Relaxed surfaces of Ga2Se5 (C2/m)

Miller indices refer to the conventional cell with roughly a = 13.4 Å, b = 3.8 Å, c = 9.5 Å, beta = 126.4°. A slab's termination, or an adsorbate's site, needn't be the most stable one. Unless it was free, the lattice is the bulk crystal's, which may come from another functional.

A (20-1) slab (6 Ga and 15 Se atoms), relaxed in r2SCAN+rVV10 with the first 7 atoms held:
21
Lattice="3.8157 0 0 1.9078 7.4435 0 0 0 29.8303" pbc="T T F"
Se 1.908 2.169 13.12
Se 3.816 5.898 13.392
Ga 1.908 4.402 13.937
Se 3.816 1.566 14.915
Ga 3.816 6.173 15.893
Se 1.908 4.678 16.439
Se 1.908 0.963 16.711
Se 3.816 1.406 6.988
Se 1.908 5.049 7.225
Ga 3.816 3.608 7.783
Se 1.908 0.764 8.748
Ga 1.908 5.369 9.687
Se 3.816 3.922 10.246
Se 3.816 0.125 10.505
Se 3.816 3.007 19.325
Se 1.908 6.653 19.584
Ga 3.816 5.206 20.143
Se 1.908 2.368 21.082
Ga 1.908 6.968 22.047
Se 3.816 5.526 22.605
Se 3.816 1.726 22.842

A (20-1) slab (8 Ga and 20 Se atoms), relaxed in r2SCAN+rVV10 with the first 10 atoms held:
28
Lattice="3.8157 0 0 1.9078 7.4435 0 0 0 35.9798" pbc="T T F"
Ga 1.908 4.402 13.937
Se 3.816 1.566 14.915
Ga 3.816 6.173 15.893
Se 1.908 4.678 16.439
Se 1.908 0.963 16.711
Se 3.816 2.952 19.269
Se 1.908 6.681 19.541
Ga 3.816 5.185 20.087
Se 1.908 2.349 21.065
Ga 1.908 6.956 22.042
Se 3.816 1.401 7.007
Se 1.908 5.046 7.243
Ga 3.816 3.603 7.8
Se 1.908 0.761 8.768
Ga 1.908 5.366 9.705
Se 3.816 3.919 10.263
Se 3.816 0.12 10.525
Se 1.908 2.191 13.149
Se 3.816 5.862 13.422
Se 3.816 5.496 22.558
Se 3.816 1.724 22.831
Se 1.908 3.795 25.454
Se 3.816 7.44 25.717
Ga 1.908 5.992 26.275
Se 3.816 3.154 27.211
Ga 1.908 0.312 28.18
Se 1.908 6.313 28.736
Se 1.908 2.514 28.973
